Relaxed crystal structures

Co3B4 (Immm), relaxed in r2SCAN:
{"group": "Immm", "cell": {"a": 2.945, "b": 2.965, "c": 12.192}, "sites": [["Co", "2a", 0, 0, 0], ["Co", "4j", 0.5, 0, 0.3153], ["B", "4i", 0, 0, 0.4305], ["B", "4j", 0.5, 0, 0.1494]]}

HfFe2B4 (Immm), relaxed in r2SCAN:
{"group": "Immm", "cell": {"a": 3.257, "b": 3.047, "c": 12.932}, "sites": [["Hf", "2a", 0, 0, 0], ["Fe", "4j", 0.5, 0, 0.3094], ["B", "4i", 0, 0, 0.4268], ["B", "4j", 0.5, 0, 0.1431]]}

Fe2AlB4 (Immm), relaxed in r2SCAN:
{"group": "Immm", "cell": {"a": 3.085, "b": 2.956, "c": 12.505}, "sites": [["Al", "2a", 0, 0, 0], ["Fe", "4j", 0.5, 0, 0.3131], ["B", "4i", 0, 0, 0.4307], ["B", "4j", 0.5, 0, 0.1442]]}

Fe4B3 (Immm), relaxed in r2SCAN:
{"group": "Immm", "cell": {"a": 2.707, "b": 2.701, "c": 16.827}, "sites": [["B", "2a", 0, 0, 0], ["Fe", "4i", 0, 0, 0.4316], ["Fe", "4j", 0.5, 0, 0.203], ["B", "4j", 0.5, 0, 0.3375]]}

YCo2B4 (Immm), relaxed in r2SCAN:
{"group": "Immm", "cell": {"a": 3.27, "b": 3.084, "c": 13.65}, "sites": [["Y", "2a", 0, 0, 0], ["Co", "4j", 0.5, 0, 0.3058], ["B", "4i", 0, 0, 0.3932], ["B", "4j", 0.5, 0, 0.1586]]}

CaFe2B4 (Immm), relaxed in r2SCAN:
{"group": "Immm", "cell": {"a": 3.194, "b": 3.05, "c": 14.734}, "sites": [["Ca", "2a", 0, 0, 0], ["Fe", "4j", 0.5, 0, 0.3017], ["B", "4i", 0, 0, 0.393], ["B", "4j", 0.5, 0, 0.1521]]}
